Relaxed point defects in Al10Ge2O19 (Cmc21)

Each is one defect in a periodic cell, named by the atoms that it adds and removes. Nearby atoms may have rearranged, and its site needn't be the most stable one. Unless it was free, the lattice is the bulk crystal's, which may come from another functional.

O in place of one Ge atom (Al40Ge7O77, charge -6), loosely relaxed in r2SCAN:
124
Lattice="5.8657 0 7.7546 -5.8657 0 7.7546 2.9329 -15.2529 0" pbc="T T T"
O 0.007 -0.812 0.849
O 2.939 -13.039 1.028
Al 1.476 -9.552 1.609
O 2.937 -10.718 1.94
O 0.038 -2.967 2.088
Al 2.938 -12.318 2.711
O -1.516 -0.981 3.043
O 1.516 -0.963 3.055
Ge 2.945 -7.449 3.182
O 1.525 -8.776 3.331
O 4.4 -12.457 3.605
O 1.478 -12.448 3.606
O -1.44 -4.639 3.737
Ge 0.082 -3.693 3.69
O 1.576 -4.684 3.763
Al 0 -0.749 3.87
Al 3.009 -0.843 4.04
Al -0.013 -8.384 4.06
O -0.022 -14.407 4.607
O 2.931 -14.45 4.592
O 5.893 -14.429 4.623
O 0.043 -6.754 4.662
O 2.939 -6.815 4.944
O 0.017 -2.301 4.883
O -2.936 -2.099 5.156
O 2.922 -2.109 5.207
Al 1.447 -13.432 5.271
Al 4.427 -13.444 5.272
Al -1.462 -5.763 5.331
Al 1.483 -5.761 5.405
Al 4.42 -5.767 5.409
O -0.308 -9.199 5.615
O 2.938 -12.373 5.902
O 0.038 -12.276 5.89
O 5.834 -12.29 5.895
O 0.019 -4.655 5.866
O -2.931 -4.823 6.025
O 2.929 -4.872 6.379
Al -2.949 -3.089 6.545
Al 0.008 -10.735 6.597
Al 5.861 -10.748 6.602
Al -0.009 -3.024 6.551
Al 2.949 -3.041 6.627
O -1.465 -6.967 6.793
O 1.461 -14.397 6.865
O 4.407 -14.398 6.876
O -1.459 -14.324 6.86
O 7.332 -14.331 6.868
O 4.486 -6.888 6.999
O 1.353 -6.831 7.004
Ge 5.846 -8.063 7.089
Ge 0.023 -8.048 7.09
O 2.93 -12.331 7.391
O 4.691 -9.755 7.441
O 1.18 -9.735 7.431
O -1.454 -2.78 7.445
O -4.41 -2.836 7.501
O 1.42 -2.781 7.478
O 4.446 -2.845 7.536
Ge -2.929 -11.574 7.647
O -1.444 -10.578 7.652
O 7.315 -10.584 7.657
Al -2.926 -14.566 7.751
Al 0.015 -14.462 7.837
Al 5.856 -14.476 7.844
Al 2.929 -6.693 7.838
Al 2.932 -14.156 7.858
Al -2.929 -6.909 7.884
O 2.962 -0.856 8.464
O -2.96 -0.826 8.473
O -0.007 -0.702 8.626
O -2.929 -8.496 8.715
O -0.232 -8.28 8.822
O 6.096 -8.289 8.825
O 2.927 -8.248 8.835
O -2.913 -5.497 8.847
O 0.012 -13.263 9.062
O 5.866 -13.289 9.081
Al -4.332 -1.851 9.139
Al -1.512 -1.806 9.093
Al 1.482 -1.804 9.094
Al 4.364 -1.849 9.138
Al 1.445 -9.594 9.211
Al 4.432 -9.594 9.217
Al -1.47 -9.552 9.36
O 2.914 -5.92 9.523
O 2.937 -13.672 9.606
O 2.937 -10.616 9.652
O 2.902 -2.971 9.712
O -2.899 -2.908 9.777
O -0.028 -2.947 9.768
O 0.028 -10.563 9.867
O 5.845 -10.566 9.878
Al -2.883 -4.561 10.291
Al 0.017 -12.255 10.425
Al 5.855 -12.26 10.432
Al 2.935 -12.168 10.52
Ge 2.925 -7.503 10.597
Al 2.891 -4.433 10.584
Al 2.931 -15.139 10.671
O -1.467 -0.866 10.724
O 1.47 -0.873 10.71
O 1.468 -8.544 10.82
O 4.398 -8.527 10.819
O -1.522 -8.791 11.086
O 1.449 -12.257 11.447
O 4.419 -12.249 11.448
Ge -0.078 -3.531 11.425
O -1.515 -4.657 11.533
O 1.39 -4.613 11.519
Al 0.016 -8.404 11.819
Al 2.857 -0.814 11.782
O 2.925 -6.64 12.167
O 2.938 -14.278 12.257
O -0.04 -6.779 12.411
O -0.039 -2.408 12.754
Al 1.446 -13.385 12.986
Al 4.421 -13.372 12.985
Al 1.43 -5.762 13.103
O 0.306 -9.223 13.37
O 2.934 -12.285 13.777
O -0.003 -4.805 13.808
Al 0.01 -3.137 14.35
O 1.488 -7.015 14.545

O in place of one Ge atom (Al40Ge7O77, charge -3, atomic moments summing to 0.8 μB), loosely relaxed in r2SCAN:
124
Lattice="5.8657 0 7.7546 -5.8657 0 7.7546 2.9329 -15.2529 0" pbc="T T T"
O 0.004 -0.796 0.848
O 2.938 -12.987 1.018
Al 1.429 -9.578 1.577
O 2.93 -10.642 2
O 0.002 -2.962 2.061
Al 2.934 -12.275 2.7
Al 2.974 -4.457 2.811
Ge 2.937 -7.523 2.941
O -1.498 -0.967 3.062
O 1.513 -0.988 3.066
O 1.507 -8.594 3.227
O 1.491 -12.46 3.625
O 4.39 -12.483 3.602
Ge 0 -3.609 3.684
O -1.483 -4.596 3.813
O 1.49 -4.593 3.815
Al 0.007 -0.721 3.903
Al -0.052 -8.35 4.032
Al 3.025 -0.895 4.033
O 2.938 -6.602 4.482
O -0.026 -14.458 4.634
O 5.917 -14.485 4.634
O 0.005 -6.731 4.634
O 2.949 -14.429 4.68
O 0.003 -2.277 4.924
O -2.927 -2.188 5.127
O 2.933 -2.208 5.142
Al 4.499 -13.496 5.211
Al 1.397 -13.465 5.259
Al -1.455 -5.761 5.366
Al 1.44 -5.739 5.351
Al 4.453 -5.735 5.356
O -0.275 -9.2 5.578
O 0.017 -12.282 5.869
O 5.825 -12.293 5.852
O 2.864 -12.221 5.923
O -0.001 -4.696 5.95
O 2.932 -4.952 6.322
O -2.935 -4.93 6.26
Al 5.874 -10.757 6.573
Al -0.038 -10.742 6.569
Al -2.954 -3.098 6.567
Al 2.958 -3.098 6.593
Al 0.001 -3.049 6.578
O -1.444 -6.982 6.844
O 4.401 -6.979 6.84
O 1.442 -6.94 6.848
O -1.462 -14.3 6.874
O 1.468 -14.31 6.908
O 4.396 -14.3 6.907
O 7.329 -14.289 6.879
Ge 0.068 -8.083 7.057
Ge 5.794 -8.094 7.06
O 3.122 -12.284 7.261
O 1.164 -9.815 7.434
O 4.705 -9.796 7.445
O -4.409 -2.839 7.519
O -1.458 -2.813 7.458
O 1.456 -2.813 7.468
O 4.42 -2.841 7.529
Ge -2.94 -11.583 7.594
O -1.491 -10.525 7.64
O 7.334 -10.539 7.646
Al -2.931 -14.552 7.755
Al -2.934 -6.847 7.845
Al 2.932 -6.707 7.819
Al 0 -14.445 7.865
Al 2.923 -14.36 7.893
Al 5.869 -14.429 7.873
O -2.946 -0.822 8.489
O 2.95 -0.812 8.48
O 0.001 -0.796 8.555
O -0.199 -8.297 8.786
O 2.924 -8.253 8.826
O 6.067 -8.289 8.796
O -2.932 -8.367 8.882
O 0.011 -13.198 9.037
O 5.875 -13.189 9.052
Al -4.35 -1.838 9.127
Al -1.503 -1.848 9.076
Al 1.507 -1.836 9.081
Al 4.356 -1.826 9.13
Al 1.449 -9.597 9.207
Al 4.411 -9.595 9.215
Al -1.435 -9.581 9.329
O -2.92 -6.008 9.549
O 2.915 -5.913 9.513
O 2.939 -13.738 9.578
O 2.93 -10.664 9.601
O -2.911 -2.988 9.705
O 2.917 -2.956 9.717
O 0.003 -2.978 9.764
O 0.01 -10.529 9.931
O 5.851 -10.52 9.949
Al 0.015 -12.242 10.432
Al 2.935 -12.214 10.494
Al 5.861 -12.237 10.453
Ge 2.922 -7.474 10.601
Al 2.891 -4.416 10.588
Al 2.934 -15.167 10.726
O -1.45 -0.919 10.709
O 1.46 -0.901 10.708
O 1.484 -8.539 10.809
O 4.371 -8.526 10.809
O -1.507 -8.603 10.976
O 1.454 -12.297 11.426
O 4.411 -12.289 11.432
Ge 0.001 -3.448 11.454
O -1.446 -4.564 11.595
O 1.438 -4.567 11.595
Al 0.046 -8.361 11.794
Al 2.856 -0.867 11.783
O 2.925 -6.623 12.191
O 2.938 -14.299 12.274
O -0.008 -6.743 12.381
O -0.004 -2.36 12.803
Al 1.46 -13.397 12.977
Al 4.417 -13.396 12.979
Al 1.426 -5.758 13.128
O 0.261 -9.221 13.331
O 2.928 -12.265 13.732
O 0.002 -4.81 13.856
Al 0.004 -3.129 14.378
O 1.463 -7.028 14.587

O in place of one Ge atom (Al40Ge7O77, charge -5, atomic moments summing to 0.8 μB), loosely relaxed in r2SCAN:
124
Lattice="5.8657 0 7.7546 -5.8657 0 7.7546 2.9329 -15.2529 0" pbc="T T T"
O 0.006 -0.814 0.839
O 2.937 -13.034 1.021
Al 1.448 -9.593 1.591
O 2.935 -10.71 1.954
O 0.026 -2.974 2.069
Al 2.938 -12.325 2.711
O -1.509 -0.985 3.038
Ge 2.935 -7.58 3.121
O 1.517 -0.982 3.051
O 1.508 -8.764 3.321
O 1.475 -12.439 3.604
O 4.4 -12.446 3.604
Ge 0.049 -3.659 3.682
O -1.458 -4.624 3.767
O 1.549 -4.642 3.786
Al 0.003 -0.737 3.867
Al 3.012 -0.846 4.036
Al -0.041 -8.374 4.066
O -0.018 -14.412 4.599
O 2.934 -14.436 4.576
O 5.891 -14.43 4.611
O 0.031 -6.743 4.653
O 2.941 -6.718 4.743
O 0.011 -2.291 4.888
O -2.932 -2.122 5.133
O 2.929 -2.138 5.179
Al 1.449 -13.43 5.266
Al 4.426 -13.441 5.267
Al -1.462 -5.753 5.353
Al 1.464 -5.738 5.383
Al 4.437 -5.741 5.386
O -0.305 -9.196 5.615
O 2.939 -12.364 5.897
O 0.034 -12.276 5.885
O 5.838 -12.289 5.889
O 0.01 -4.664 5.897
O -2.93 -4.85 6.117
O 2.93 -4.902 6.359
Al -2.948 -3.072 6.544
Al 5.86 -10.754 6.6
Al 0.004 -10.742 6.597
Al 2.951 -3.052 6.612
Al -0.005 -3.019 6.554
O -1.461 -6.964 6.827
O 1.464 -14.389 6.858
O 4.408 -14.396 6.865
O -1.46 -14.318 6.853
O 7.333 -14.325 6.859
O 1.396 -6.878 6.936
O 4.443 -6.93 6.926
Ge 0.041 -8.063 7.095
Ge 5.827 -8.075 7.093
O 2.938 -12.325 7.388
O 4.697 -9.754 7.443
O 1.171 -9.735 7.436
O -1.453 -2.782 7.444
O 4.436 -2.853 7.531
O -4.406 -2.841 7.504
O 1.431 -2.789 7.47
Ge -2.931 -11.588 7.631
O -1.459 -10.559 7.65
Al -2.927 -14.569 7.74
O 7.326 -10.565 7.653
Al 0.016 -14.453 7.828
Al 5.857 -14.47 7.834
Al 2.935 -14.154 7.848
Al 2.931 -6.69 7.84
Al -2.929 -6.904 7.899
O -2.958 -0.818 8.466
O 2.963 -0.847 8.459
O -0.004 -0.709 8.609
O -2.932 -8.462 8.816
O -0.238 -8.274 8.826
O 6.097 -8.283 8.829
O 2.927 -8.243 8.837
O 0.005 -13.247 9.046
O 5.869 -13.273 9.063
Al -4.337 -1.837 9.124
Al -1.503 -1.792 9.075
Al 1.488 -1.798 9.081
Al 4.359 -1.843 9.128
Al 1.455 -9.602 9.216
Al 4.419 -9.602 9.218
O -2.908 -5.744 9.203
Al -1.447 -9.591 9.344
O 2.913 -5.914 9.526
O 2.934 -13.68 9.6
O 2.935 -10.62 9.652
O 2.903 -2.967 9.705
O -2.898 -2.922 9.726
O -0.018 -2.954 9.759
O 0.032 -10.561 9.879
O 5.837 -10.565 9.886
Al 0.019 -12.266 10.427
Al 5.852 -12.272 10.432
Al -2.883 -4.481 10.409
Al 2.934 -12.179 10.517
Ge 2.925 -7.488 10.605
Al 2.89 -4.417 10.587
Al 2.931 -15.141 10.671
O -1.462 -0.883 10.719
O 1.466 -0.881 10.707
O 1.475 -8.541 10.818
O 4.388 -8.528 10.819
O -1.511 -8.77 11.072
O 1.449 -12.256 11.444
O 4.417 -12.251 11.444
Ge -0.044 -3.488 11.429
O -1.49 -4.613 11.562
O 1.407 -4.593 11.55
Al 0.039 -8.39 11.822
Al 2.86 -0.82 11.772
O 2.926 -6.637 12.187
O 2.937 -14.279 12.251
O -0.027 -6.764 12.401
O -0.023 -2.392 12.773
Al 1.444 -13.39 12.976
Al 4.423 -13.381 12.975
Al 1.434 -5.753 13.121
O 0.297 -9.216 13.368
O 2.935 -12.277 13.762
O 0.002 -4.81 13.835
Al 0.01 -3.133 14.361
O 1.485 -7.014 14.577

Al in place of one O atom (Al41Ge8O75, charge +1), loosely relaxed in r2SCAN:
124
Lattice="5.8657 0 7.7546 -5.8657 0 7.7546 2.9329 -15.2529 0" pbc="T T T"
O -0.006 -0.794 0.8
O 2.932 -13.008 1.007
Al 1.486 -9.56 1.529
O 2.937 -10.65 1.982
O -0.027 -2.997 1.956
Al 2.927 -12.263 2.683
Ge 2.863 -7.248 2.974
O 1.466 -1.079 3.023
O -1.496 -1.035 2.987
O 1.511 -8.56 3.122
O 1.487 -12.508 3.593
O 4.367 -12.521 3.592
Ge -0.087 -3.639 3.579
O -1.486 -4.705 3.716
Al 2.885 -3.626 3.723
O 1.408 -4.578 3.84
Al -0.037 -0.74 3.874
Al 2.916 -0.745 3.946
Al 0.058 -8.485 4.061
O -0.024 -14.472 4.579
O 2.93 -14.492 4.67
O 5.854 -14.471 4.668
O 2.919 -6.721 4.761
O 0.038 -6.884 4.872
O -0.049 -2.328 4.863
O 2.928 -2.301 4.891
Al 1.417 -13.461 5.212
Al 4.411 -13.42 5.237
O -2.885 -2.057 5.155
Al -1.5 -5.75 5.364
Al 1.463 -5.727 5.421
Al 4.344 -5.731 5.432
O 0.045 -9.276 5.708
O 0.009 -12.328 5.829
O 5.844 -12.285 5.825
O 5.852 -9.211 5.756
O 2.92 -12.342 5.945
O -2.921 -4.744 6.041
O -0.053 -4.723 5.979
O 2.907 -4.673 6.068
Al -0.054 -3.067 6.515
Al -2.971 -3.037 6.5
Al 2.91 -2.972 6.558
Al 0.005 -10.846 6.656
Al 5.859 -10.808 6.669
O -1.538 -6.939 6.815
O -1.459 -14.366 6.857
O 1.444 -14.392 6.866
O 4.403 -14.353 6.877
O 7.311 -14.337 6.864
Ge -0.005 -7.822 6.86
Ge 5.92 -7.74 6.92
O 1.467 -6.776 7.012
O 4.406 -6.728 7.043
O 1.394 -2.681 7.371
O 4.407 -2.683 7.378
O -4.409 -2.81 7.476
Ge 2.93 -11.651 7.557
Ge -2.933 -11.608 7.58
O -1.447 -10.624 7.646
O -1.495 -2.945 7.575
Al -2.94 -14.519 7.741
Al 2.925 -14.538 7.75
O 1.471 -10.625 7.658
O 4.377 -10.605 7.655
O 7.317 -10.614 7.655
Al -0.016 -14.441 7.844
Al 5.864 -14.388 7.856
Al 2.927 -6.913 7.985
Al -2.814 -6.784 8.088
O 0.014 -8.597 8.458
O 5.858 -8.585 8.479
O -2.956 -0.842 8.521
O 2.939 -0.781 8.488
O -2.918 -8.485 8.606
O -0.004 -0.829 8.574
O 2.919 -13.013 8.772
O 2.924 -8.447 8.83
Al -1.725 -4.354 8.932
O 0.007 -13.228 9.033
O 5.84 -13.146 9.008
Al 1.55 -1.788 9.029
Al -4.43 -1.815 9.058
Al 4.358 -1.807 9.06
Al -1.5 -1.677 9.131
Al 1.407 -9.641 9.293
Al 4.434 -9.635 9.295
Al -1.485 -9.548 9.287
O 2.906 -6.074 9.588
O 2.898 -3.042 9.563
O -0.23 -3.215 9.744
O 2.919 -10.635 9.795
O -2.84 -3.1 9.777
O -0.034 -10.51 10.029
O 5.873 -10.496 10.04
Al -0.02 -12.262 10.43
Al 5.864 -12.248 10.447
Al 2.922 -12.267 10.459
Al 2.91 -4.496 10.461
Ge 2.911 -7.561 10.747
O 1.449 -1.121 10.749
O -1.47 -0.975 10.794
O -1.507 -8.454 10.85
O 1.399 -8.502 10.861
O 4.422 -8.504 10.861
O 1.465 -12.497 11.351
O 4.374 -12.474 11.358
O 1.458 -4.687 11.482
Ge 0.012 -3.681 11.482
O -1.511 -4.642 11.562
Al 2.921 -0.834 11.721
Al 0.024 -0.705 11.654
Al -0.083 -8.433 11.85
O 2.904 -6.687 12.3
O 2.93 -14.443 12.412
O -0.01 -2.271 12.634
O 0.001 -6.86 12.72
Al 1.433 -13.394 12.999
Al 4.432 -13.424 12.981
Al 1.51 -5.707 13.16
O 0 -4.622 13.595
O 2.929 -12.315 13.714
Al 0.01 -3.013 14.312
O 1.52 -6.703 14.788

Al in place of one O atom (Al41Ge8O75, charge +3), loosely relaxed in r2SCAN:
124
Lattice="5.8657 0 7.7546 -5.8657 0 7.7546 2.9329 -15.2529 0" pbc="T T T"
O 2.98 -12.957 0.994
O 0.068 -0.725 1.017
Al 1.458 -9.585 1.49
O 2.951 -10.582 1.985
O 0.069 -2.827 2.241
Al 2.923 -12.2 2.655
Ge 2.97 -7.5 2.963
O -1.606 -0.924 2.991
O 1.461 -8.464 3.055
O 1.672 -0.833 3.232
O 1.494 -12.542 3.545
O 4.383 -12.373 3.568
Al -0.058 -0.686 3.646
O -1.443 -4.652 3.75
O 1.513 -4.644 3.785
Ge 0.033 -3.63 3.825
Al 0.017 -8.391 4.058
O 5.909 -14.4 4.484
O 3.021 -14.473 4.594
O 2.964 -6.677 4.555
O -0.007 -14.508 4.657
O 0.018 -6.833 4.908
O 0.078 -2.125 4.918
O -3.007 -2.215 5.039
Al 2.143 -0.594 5.124
Al 1.419 -13.484 5.186
Al 4.406 -13.248 5.162
Al -1.494 -5.667 5.353
Al 1.537 -5.66 5.377
Al 4.402 -5.658 5.393
O 2.92 -2.029 5.461
O 0.017 -9.219 5.672
O 5.902 -9.234 5.691
O 0.031 -12.323 5.822
O 5.878 -12.31 5.812
O 0.011 -4.552 5.781
O 2.987 -12.392 5.986
O -2.932 -4.808 6.159
O 2.968 -4.8 6.212
Al -2.967 -3.053 6.499
O 4.517 -14.649 6.631
Al 0.02 -10.799 6.567
Al 5.902 -10.806 6.628
Al 0.01 -2.952 6.573
Ge 0.018 -7.756 6.834
Al 2.96 -3.098 6.789
O 1.473 -14.365 6.86
O 7.354 -14.364 6.863
O -1.428 -14.312 6.929
Ge 5.892 -7.775 6.857
O -1.461 -6.758 6.934
O 1.501 -6.767 6.94
O 4.404 -6.795 6.946
O -1.491 -2.774 7.405
Ge -2.906 -11.612 7.513
O -4.411 -2.676 7.455
Ge 2.97 -11.617 7.585
O -1.441 -10.595 7.592
O 1.492 -10.608 7.567
O 4.42 -10.571 7.582
O 7.373 -10.578 7.605
O 1.403 -2.902 7.578
O 4.508 -2.815 7.585
Al 2.995 -14.612 7.657
Al -2.913 -14.544 7.798
Al 0.037 -14.483 7.825
Al 5.914 -14.494 7.855
Al -2.909 -6.803 7.943
Al 2.952 -6.816 7.948
O 0.025 -8.587 8.412
O 5.891 -8.59 8.44
O -0.007 -0.871 8.47
O 2.921 -0.852 8.477
O 2.975 -13.075 8.697
O -2.885 -0.764 8.747
O -2.897 -8.372 8.785
O 2.947 -8.4 8.788
O 5.786 -13.156 8.895
Al -1.444 -1.97 9.03
Al 1.488 -1.849 9.141
Al -1.418 -9.583 9.216
Al 1.46 -9.604 9.197
Al 4.466 -9.611 9.234
Al -4.361 -1.922 9.151
Al 4.343 -1.837 9.156
O 0.074 -13.65 9.428
O 2.958 -10.698 9.635
O -2.902 -6.012 9.582
O 2.945 -6.025 9.583
O -2.903 -2.985 9.685
O 2.924 -2.988 9.692
O 0.026 -10.565 9.877
O -0.072 -2.937 9.851
O 5.899 -10.523 9.975
Al 2.985 -12.314 10.405
Al 5.878 -12.285 10.367
Al 0.289 -15.176 10.499
Al 0.04 -12.209 10.475
Al -2.901 -4.461 10.536
Al 2.936 -4.451 10.54
Ge 2.941 -7.517 10.704
O 1.365 -0.941 10.743
O -1.398 -8.496 10.813
O 1.458 -8.533 10.81
O 4.435 -8.508 10.814
O 4.422 -12.499 11.32
O 1.534 -12.43 11.345
O -1.455 -4.66 11.545
O 1.448 -4.664 11.503
Ge -0.002 -3.613 11.478
Al -0.221 -0.66 11.496
Al 2.811 -0.863 11.746
Al 0.03 -8.392 11.836
O 2.941 -6.676 12.284
O 2.938 -14.442 12.412
O -0.128 -2.211 12.613
O 0.022 -6.838 12.663
Al 4.45 -13.463 12.953
Al 1.523 -13.394 12.995
Al 1.499 -5.666 13.122
O 0.031 -4.601 13.632
O 2.959 -12.307 13.666
Al 0.002 -2.951 14.289
O 1.51 -6.79 14.693

Al in place of one O atom (Al41Ge8O75, charge +5), loosely relaxed in r2SCAN:
124
Lattice="5.8657 0 7.7546 -5.8657 0 7.7546 2.9329 -15.2529 0" pbc="T T T"
O 2.964 -13.019 0.928
O 0.125 -0.8 0.898
Al 1.45 -9.604 1.452
Al 1.483 -1.964 1.468
O 2.95 -10.615 1.95
O 0.065 -2.856 2.27
Al 2.917 -12.239 2.592
Al 2.915 -4.471 2.772
Ge 2.929 -7.503 2.943
O 1.437 -8.478 3.025
O -1.495 -0.881 2.978
O 1.574 -0.832 3.249
O 1.499 -12.513 3.524
O 4.399 -12.52 3.496
O -1.488 -4.619 3.746
O 1.489 -4.644 3.805
Ge 0.006 -3.647 3.859
Al -0.079 -0.697 3.866
Al -0.015 -8.393 4.015
Al -2.878 -0.836 4.038
O 6.07 -14.547 4.34
O 2.917 -6.687 4.539
O 0.042 -14.466 4.633
O 3.004 -14.414 4.631
O -0.03 -6.827 4.867
O 0.139 -2.137 4.993
Al 1.435 -13.421 5.183
Al 4.335 -13.217 5.188
O -2.758 -2.092 5.179
Al 2.314 -0.653 5.152
Al -1.541 -5.676 5.313
Al 1.491 -5.7 5.362
Al 4.342 -5.73 5.37
O 3.039 -2.123 5.463
O -0.031 -9.22 5.631
O 5.905 -9.241 5.633
O 5.866 -12.356 5.732
O -0.021 -4.553 5.786
O 0.034 -12.344 5.864
O 2.961 -12.348 5.993
O -2.97 -4.78 6.1
O 2.929 -4.869 6.27
Al 0.002 -10.781 6.546
Al -2.902 -3.07 6.543
O 4.568 -14.682 6.584
Al 5.896 -10.828 6.565
Al 0.034 -2.987 6.62
O 7.378 -14.396 6.749
O -1.408 -14.405 6.842
O 1.53 -14.415 6.84
Ge -0.043 -7.758 6.791
Ge 5.885 -7.796 6.816
Al 2.984 -3.171 6.829
O -1.522 -6.756 6.887
O 1.444 -6.784 6.906
O 4.396 -6.82 6.907
Ge -2.911 -11.649 7.461
O 4.427 -10.564 7.535
O -1.433 -2.823 7.53
Ge 2.953 -11.566 7.6
O -1.459 -10.623 7.57
O 1.461 -10.582 7.558
O 7.364 -10.63 7.553
O -4.307 -2.756 7.562
O 1.424 -2.848 7.639
Al -2.899 -14.602 7.707
Al 3.037 -14.616 7.672
Al 0.066 -14.419 7.738
O 4.505 -2.931 7.685
Al 5.978 -14.432 7.797
Al -2.956 -6.819 7.919
Al 2.919 -6.757 7.885
O -0.029 -8.577 8.368
O 5.901 -8.599 8.396
O 3.062 -0.79 8.432
O 0.037 -0.838 8.609
O 2.981 -13.069 8.673
O -2.937 -8.392 8.739
O 2.929 -8.353 8.747
O 5.798 -13.121 8.846
O -2.79 -0.624 8.929
Al -1.487 -1.941 9.068
Al 1.676 -1.688 9.106
Al -1.458 -9.561 9.175
Al 4.468 -9.578 9.188
Al 1.437 -9.535 9.153
Al 4.426 -1.842 9.182
O -0.045 -13.462 9.28
O 2.895 -5.965 9.531
O 2.949 -10.681 9.574
O -2.943 -6.013 9.561
O -2.929 -2.956 9.73
O 2.94 -2.92 9.719
O 0.004 -10.469 9.899
O 5.88 -10.51 9.943
Al 5.888 -12.26 10.333
Al -0.258 -14.844 10.392
Al 3.005 -12.289 10.364
Al 0.041 -12.089 10.443
Al 2.886 -4.416 10.523
Ge 2.922 -7.481 10.625
O -0.578 -2.23 10.613
O -1.437 -8.476 10.776
O 1.441 -8.49 10.757
O 4.409 -8.479 10.763
O 1.594 -0.946 10.757
O 4.432 -12.492 11.292
O 1.53 -12.448 11.27
O 1.355 -4.524 11.46
O -1.521 -4.657 11.56
Al 0.156 -0.865 11.693
Al 0.009 -8.381 11.778
Ge -0.133 -3.571 11.8
O 2.935 -14.498 12.25
O 2.888 -6.615 12.2
O -0.006 -6.819 12.608
Al 4.476 -13.455 12.901
Al 1.557 -13.42 12.896
O 0.112 -2.149 12.942
Al 1.475 -5.67 13.059
O 2.982 -12.375 13.612
O -0.027 -4.564 13.584
Al 0.063 -3.015 14.503
O 1.476 -6.763 14.643

Al in place of one O atom (Al41Ge8O75, charge -1), loosely relaxed in r2SCAN:
124
Lattice="5.8657 0 7.7546 -5.8657 0 7.7546 2.9329 -15.2529 0" pbc="T T T"
O 0.03 -0.812 0.833
O 2.945 -12.992 1.027
Al 1.465 -9.535 1.511
O 2.931 -10.637 1.925
O 0.07 -2.937 2.139
Al 2.889 -12.223 2.688
O -1.484 -0.935 3.03
O 1.507 -0.9 3.048
O 1.502 -8.608 3.146
Ge 2.941 -7.343 3.111
O 1.449 -12.508 3.557
O 4.35 -12.462 3.572
O -1.409 -4.695 3.69
Ge 0.08 -3.685 3.746
O 1.559 -4.71 3.75
Al 0.001 -0.72 3.904
Al 0.031 -8.429 4.044
Al 2.987 -1.035 3.993
O 5.992 -14.483 4.447
O 2.93 -14.453 4.694
O 0.007 -14.448 4.698
O 0.034 -6.857 4.88
O 2.937 -6.851 4.91
O 0.037 -2.255 4.917
Al 1.455 -13.382 5.243
Al 4.342 -13.37 5.243
O -2.946 -2.049 5.194
Al -1.493 -5.689 5.301
O 2.956 -2.141 5.255
Al 1.539 -5.703 5.402
Al 4.352 -5.725 5.405
O -0.062 -9.212 5.683
O 5.928 -9.235 5.681
O 0.002 -12.261 5.831
O 5.857 -12.299 5.773
O 2.927 -12.203 5.763
O 0.029 -4.61 5.775
O -2.949 -4.757 5.933
O 2.965 -4.815 6.265
Al -2.945 -3.095 6.53
Al 0.037 -10.758 6.623
Al 5.826 -10.804 6.634
Al 0.027 -3.01 6.582
Al 2.964 -3.071 6.681
Ge -0.044 -7.749 6.837
O -1.525 -6.781 6.841
O -1.447 -14.26 6.947
O 4.373 -14.293 6.907
O 7.29 -14.316 6.938
Ge 5.917 -7.794 6.865
O 1.499 -14.198 6.982
O 1.401 -6.713 7.035
O 4.481 -6.743 7.028
Ge 2.948 -11.77 7.538
O 4.364 -10.479 7.549
O -1.466 -2.948 7.46
O -4.38 -2.786 7.517
O 4.474 -2.829 7.548
Ge -2.939 -11.591 7.588
O -1.444 -10.626 7.627
O 7.301 -10.62 7.621
O 1.506 -10.499 7.555
O 1.453 -2.928 7.557
Al -2.942 -14.541 7.8
Al 0.02 -14.477 7.847
Al 2.944 -14.559 7.93
Al 5.822 -14.462 7.904
Al 2.941 -6.769 7.895
Al -2.94 -6.764 7.953
O -0.039 -8.552 8.428
O -0.006 -1 8.399
O 5.907 -8.559 8.464
O 2.929 -0.85 8.495
O -2.937 -8.428 8.607
O -2.834 -0.816 8.558
O 2.932 -8.354 8.78
O -2.971 -5.288 8.786
O 5.729 -13.184 9.028
Al -1.468 -1.984 8.994
Al 1.511 -1.868 9.138
Al 1.454 -9.601 9.176
Al 4.433 -9.631 9.212
Al -1.489 -9.503 9.23
Al -4.345 -1.832 9.174
Al 4.385 -1.841 9.159
O 0.072 -13.513 9.365
O 2.943 -5.998 9.536
O 2.699 -13.958 9.619
O 2.945 -2.976 9.732
O 2.922 -10.595 9.836
O 0.001 -10.508 9.898
O 5.865 -10.516 9.964
O -0.086 -2.874 9.954
O -2.846 -2.796 9.953
Al 2.993 -12.313 10.324
Al -2.921 -4.522 10.314
Al 5.833 -12.237 10.432
Al 1.202 -14.358 10.549
Al -0.068 -12.12 10.464
Al 2.942 -4.474 10.526
Ge 2.932 -7.53 10.628
O 1.407 -8.476 10.773
O 4.451 -8.473 10.78
O 1.473 -0.945 10.772
O -1.487 -8.628 10.893
O 1.461 -12.562 11.287
O 4.366 -12.432 11.383
O 1.413 -4.7 11.43
O -1.532 -4.742 11.506
Ge -0.073 -3.702 11.524
Al -0.03 -0.747 11.629
Al -0.03 -8.416 11.805
Al 2.925 -0.807 11.777
O 2.934 -6.687 12.205
O 2.914 -14.462 12.478
O -0.028 -6.848 12.616
O -0.042 -2.261 12.669
Al 4.451 -13.395 12.989
Al 1.497 -5.715 13.049
Al 1.464 -13.399 13.111
O 0.005 -4.609 13.552
O 2.906 -12.304 13.718
Al 0.034 -3.012 14.356
O 1.525 -6.817 14.582
